Relaxed structures from a DFT study of P at the Σ11 (113)[1-10] symmetric tilt grain boundary in fcc Ir

They can include metastable forms and reference structures, such as a clean host or a free molecule. Learned potentials proposed many of the starting structures, and made any amorphous part.

A slab (Ir154P), relaxed in r2SCAN with the first 21 atoms held:
155
Lattice="9.5158 -4.5086 0 0 9.0173 0 0 0 37.1" pbc="T T F"
Ir 2.036 0.199 17.839
Ir 4.755 0.199 17.839
Ir 7.474 0.199 17.839
Ir 0.677 4.708 17.839
Ir 3.396 4.707 17.839
Ir 6.114 4.707 17.839
Ir 8.833 4.707 17.839
Ir 7.474 -2.278 19.133
Ir 0.677 2.231 19.133
Ir 3.396 2.231 19.133
Ir 6.114 2.231 19.133
Ir 8.833 2.231 19.133
Ir 2.036 6.739 19.133
Ir 4.755 6.739 19.133
Ir 2.036 0.206 20.416
Ir 4.755 0.206 20.416
Ir 7.474 0.206 20.416
Ir 0.677 4.715 20.416
Ir 3.396 4.715 20.416
Ir 6.114 4.715 20.416
Ir 8.833 4.715 20.416
Ir 4.755 -2.202 6.492
Ir 7.474 -2.202 6.492
Ir 0.677 2.306 6.492
Ir 3.395 2.306 6.492
Ir 6.114 2.306 6.492
Ir 8.833 2.306 6.492
Ir 2.036 6.815 6.492
Ir 0.674 -0.18 7.389
Ir 3.393 -0.18 7.389
Ir 6.112 -0.18 7.389
Ir 8.831 -0.18 7.389
Ir 2.034 4.328 7.389
Ir 4.753 4.328 7.388
Ir 7.471 4.328 7.389
Ir 6.114 -2.697 8.665
Ir 8.833 -2.697 8.665
Ir 2.036 1.812 8.665
Ir 4.755 1.812 8.665
Ir 7.473 1.812 8.665
Ir 0.676 6.321 8.665
Ir 3.395 6.321 8.665
Ir 2.037 -0.617 9.792
Ir 4.756 -0.617 9.792
Ir 7.475 -0.617 9.792
Ir 0.678 3.892 9.792
Ir 3.397 3.892 9.792
Ir 6.116 3.892 9.792
Ir 8.834 3.892 9.792
Ir 7.473 -3.077 10.942
Ir 0.676 1.432 10.942
Ir 3.394 1.432 10.942
Ir 6.113 1.432 10.942
Ir 8.832 1.432 10.942
Ir 2.035 5.94 10.942
Ir 4.754 5.94 10.942
Ir 3.395 -1.027 12.097
Ir 6.113 -1.027 12.098
Ir 8.832 -1.027 12.098
Ir 2.035 3.481 12.098
Ir 4.754 3.481 12.098
Ir 7.473 3.481 12.098
Ir 0.676 7.99 12.098
Ir 8.833 -3.485 13.275
Ir 2.036 1.024 13.275
Ir 4.755 1.024 13.275
Ir 7.474 1.024 13.275
Ir 0.677 5.533 13.275
Ir 3.396 5.533 13.275
Ir 6.115 5.533 13.275
Ir 4.755 -1.438 14.425
Ir 7.473 -1.438 14.425
Ir 0.676 3.07 14.425
Ir 3.395 3.07 14.425
Ir 6.114 3.07 14.424
Ir 8.833 3.07 14.424
Ir 2.036 7.579 14.425
Ir 0.676 0.617 15.578
Ir 3.395 0.617 15.578
Ir 6.114 0.617 15.578
Ir 8.833 0.617 15.578
Ir 2.035 5.125 15.578
Ir 4.754 5.126 15.578
Ir 7.473 5.126 15.578
Ir 6.116 -1.841 16.788
Ir 8.834 -1.841 16.787
Ir 2.037 2.667 16.787
Ir 4.756 2.667 16.787
Ir 7.475 2.667 16.787
Ir 0.678 7.176 16.788
Ir 3.397 7.176 16.787
Ir 6.114 -1.836 21.47
Ir 8.833 -1.836 21.468
Ir 2.037 2.672 21.467
Ir 4.754 2.672 21.468
Ir 7.474 2.672 21.468
Ir 0.677 7.181 21.471
Ir 3.396 7.181 21.471
Ir 0.677 0.622 22.689
Ir 3.395 0.621 22.689
Ir 6.112 0.621 22.69
Ir 8.833 0.623 22.691
Ir 2.037 5.132 22.692
Ir 4.755 5.131 22.692
Ir 7.473 5.132 22.69
Ir 4.753 -1.431 23.821
Ir 7.473 -1.433 23.817
Ir 0.679 3.075 23.813
Ir 3.394 3.076 23.815
Ir 6.112 3.075 23.813
Ir 8.835 3.076 23.817
Ir 2.038 7.586 23.821
Ir 8.826 -3.481 24.993
Ir 2.034 1.029 25.005
Ir 4.759 1.029 25.005
Ir 7.482 1.028 24.993
Ir 0.68 5.538 25.006
Ir 3.396 5.541 25.009
Ir 6.112 5.538 25.005
Ir 8.833 -1.024 26.149
Ir 2.037 3.484 26.149
Ir 4.753 3.484 26.149
Ir 3.395 -1.023 26.164
Ir 6.114 -1.022 26.157
Ir 7.471 3.485 26.151
Ir 0.675 7.995 26.156
Ir 7.464 -3.076 27.307
Ir 0.66 1.437 27.291
Ir 3.396 1.433 27.297
Ir 6.132 1.436 27.29
Ir 8.841 1.433 27.309
Ir 2.035 5.95 27.324
Ir 4.755 5.95 27.324
Ir 7.48 -0.64 28.424
Ir 0.69 3.865 28.434
Ir 3.395 3.881 28.411
Ir 6.102 3.865 28.434
Ir 8.829 3.87 28.425
Ir 2.037 -0.616 28.45
Ir 4.754 -0.614 28.451
Ir 6.126 -2.619 29.719
Ir 8.824 -2.641 29.705
Ir 2.005 1.854 29.696
Ir 4.784 1.853 29.696
Ir 7.478 1.868 29.708
Ir 0.662 6.398 29.716
Ir 3.394 6.402 29.726
Ir 0.635 -0.175 30.626
Ir 6.157 -0.176 30.624
Ir 8.838 -0.15 30.604
Ir 2.033 4.361 30.638
Ir 4.759 4.361 30.638
Ir 7.471 4.358 30.603
Ir 3.395 -0.183 30.671
P 3.396 2.553 31.502
